Relaxed point defects in Ba2Mg16Ga (C2/m)

Each is one defect in a periodic cell, named by the atoms that it adds and removes. Nearby atoms may have rearranged, and its site needn't be the most stable one. Unless it was free, the lattice is the bulk crystal's, which may come from another functional.

One Ba vacancy (Ba5Ga3Mg48), relaxed in r2SCAN:
56
Lattice="0 10.5101 0 -7.2717 -15.7652 7.805 25.1595 31.5304 -7.7167" pbc="T T T"
Mg 23.886 31.53 -6.901
Mg 23.089 36.785 -6.528
Mg 20.485 24.76 -5.437
Mg 20.485 27.79 -5.437
Ba 20.7 31.53 -5.061
Mg 17.591 23.69 -5.021
Mg 17.591 28.861 -5.021
Ga 18.526 26.275 -3.853
Mg 13.568 18.513 -2.657
Mg 13.568 23.528 -2.657
Ba 16.412 21.02 -2.566
Mg 19.486 23.709 -2.626
Mg 19.486 28.842 -2.626
Mg 10.594 19.462 -2.29
Mg 10.594 22.578 -2.29
Mg 16.573 24.763 -2.237
Mg 16.573 27.787 -2.237
Mg 8.013 10.51 -1.186
Mg 13.93 15.765 -1.177
Mg 7.319 15.765 -0.806
Mg 13.196 21.02 -0.717
Mg 2.977 2.63 0.031
Mg -0.007 3.021 0.016
Mg -0.007 7.489 0.016
Mg 2.977 7.881 0.031
Mg 5.965 8.307 0.026
Mg 5.965 12.714 0.026
Mg 11.9 13.629 0.016
Mg 11.9 17.902 0.016
Mg 8.931 7.925 0.08
Mg 8.931 13.095 0.08
Mg 14.888 13.16 0.08
Mg 14.888 18.371 0.08
Mg 4.702 5.255 0.793
Mg 10.631 10.51 0.84
Mg 3.913 10.51 1.158
Mg 9.863 15.765 1.259
Mg 1.358 -1.506 2.412
Mg 1.358 1.506 2.412
Mg 7.263 3.741 2.352
Mg 7.263 6.769 2.352
Mg -1.603 -2.567 2.725
Mg -1.603 2.567 2.725
Ba 1.498 5.255 2.653
Ba 7.46 10.51 2.718
Mg 4.364 2.655 2.756
Mg 4.364 7.855 2.756
Ga -0.73 0 3.883
Ga 5.26 5.255 3.919
Ba -2.83 -5.255 5.145
Mg 0.311 -2.553 5.118
Mg 0.311 2.553 5.118
Mg -2.612 -1.513 5.517
Mg -2.612 1.513 5.517
Mg -5.22 -10.51 6.622
Mg -5.988 -5.255 7.031

One Mg vacancy (Ba6Ga3Mg47), relaxed in r2SCAN:
56
Lattice="0 10.5101 0 -7.2717 -15.7652 7.805 25.1595 31.5304 -7.7167" pbc="T T T"
Mg 23.882 31.532 -6.933
Mg 23.129 36.78 -6.524
Mg 20.508 24.745 -5.428
Mg 20.506 27.783 -5.417
Ba 20.709 31.516 -5.062
Mg 17.593 23.703 -5.023
Mg 17.599 28.83 -5.017
Ga 18.564 26.265 -3.812
Mg 13.523 18.465 -2.67
Mg 13.529 23.593 -2.665
Ba 10.414 15.78 -2.625
Ba 16.409 21 -2.573
Mg 19.493 23.662 -2.636
Mg 19.541 28.82 -2.589
Mg 10.616 19.513 -2.27
Mg 10.614 22.551 -2.259
Mg 16.579 24.742 -2.244
Mg 16.606 27.774 -2.227
Mg 7.993 10.515 -1.163
Mg 13.976 15.77 -1.143
Mg 7.24 15.764 -0.754
Mg 13.212 21.022 -0.721
Mg 0.09 3.023 0.001
Mg 0.001 7.443 0.005
Mg 2.981 7.883 0.015
Mg 8.943 7.887 0.04
Mg 5.961 8.322 0.024
Mg 5.873 12.743 0.029
Mg 8.919 13.135 0.053
Mg 14.907 13.134 0.077
Mg 11.919 13.564 0.066
Mg 11.931 17.967 0.051
Mg 14.931 18.396 0.065
Mg 4.701 5.306 0.834
Mg 10.638 10.509 0.838
Mg 3.856 10.594 1.139
Mg 9.874 15.761 1.26
Mg 1.303 -1.49 2.32
Mg 1.339 1.538 2.299
Mg 7.244 3.756 2.345
Mg 7.271 6.789 2.362
Mg -1.601 -2.569 2.723
Mg -1.575 2.554 2.7
Mg 4.309 2.711 2.707
Ba 1.481 5.307 2.721
Ba 7.441 10.53 2.691
Mg 4.358 7.868 2.754
Ga -0.655 0 3.917
Ga 5.286 5.265 3.929
Ba -2.79 -5.307 5.114
Mg 0.266 -2.554 5.134
Mg 0.292 2.569 5.112
Mg -2.648 -1.538 5.535
Mg -2.612 1.49 5.515
Mg -5.165 -10.594 6.695
Mg -6.01 -5.306 7.001

One Ga vacancy (Ba6Ga2Mg48), relaxed in r2SCAN:
56
Lattice="0 10.5101 0 -7.2717 -15.7652 7.805 25.1595 31.5304 -7.7167" pbc="T T T"
Mg 23.835 31.53 -6.975
Mg 23.102 36.785 -6.523
Mg 20.497 24.763 -5.416
Mg 20.497 27.788 -5.416
Ba 20.591 31.53 -5.094
Mg 17.583 23.713 -5.016
Mg 17.583 28.838 -5.016
Ga 12.585 21.02 -3.854
Ga 18.537 26.275 -3.833
Mg 13.539 18.458 -2.671
Mg 13.539 23.583 -2.671
Ba 10.531 15.765 -2.593
Ba 16.385 21.02 -2.573
Mg 19.481 23.72 -2.622
Mg 19.481 28.83 -2.622
Mg 10.625 19.508 -2.272
Mg 10.625 22.533 -2.272
Mg 16.579 24.765 -2.232
Mg 16.579 27.786 -2.232
Mg 8.02 10.51 -1.165
Mg 13.979 15.765 -1.143
Mg 7.287 15.765 -0.712
Mg 13.207 21.02 -0.735
Mg 2.981 2.628 0.015
Mg -0.006 3.039 0.016
Mg -0.006 7.471 0.016
Mg 2.981 7.883 0.015
Mg 5.968 8.294 0.014
Mg 5.968 12.726 0.014
Mg 8.951 13.132 0.042
Mg 8.951 18.399 0.042
Mg 14.9 13.132 0.075
Mg 11.925 13.554 0.059
Mg 11.925 17.976 0.059
Mg 14.9 18.399 0.075
Mg 4.682 5.255 0.794
Mg 10.643 10.51 0.853
Mg 3.921 10.51 1.231
Mg 9.871 15.765 1.261
Mg 1.322 -1.509 2.343
Mg 1.322 1.509 2.343
Mg 7.271 3.744 2.35
Mg 7.271 6.766 2.35
Mg -1.624 -2.526 2.722
Mg -1.624 2.526 2.722
Mg 4.37 2.7 2.739
Ba 1.488 5.255 2.68
Mg 4.37 7.81 2.739
Ba 7.466 10.51 2.691
Mg 0.315 -2.526 5.113
Mg 0.315 2.526 5.113
Ba -2.797 -5.255 5.154
Mg -2.631 -1.509 5.491
Mg -2.631 1.509 5.491
Mg -5.23 -10.51 6.604
Mg -5.991 -5.255 7.04
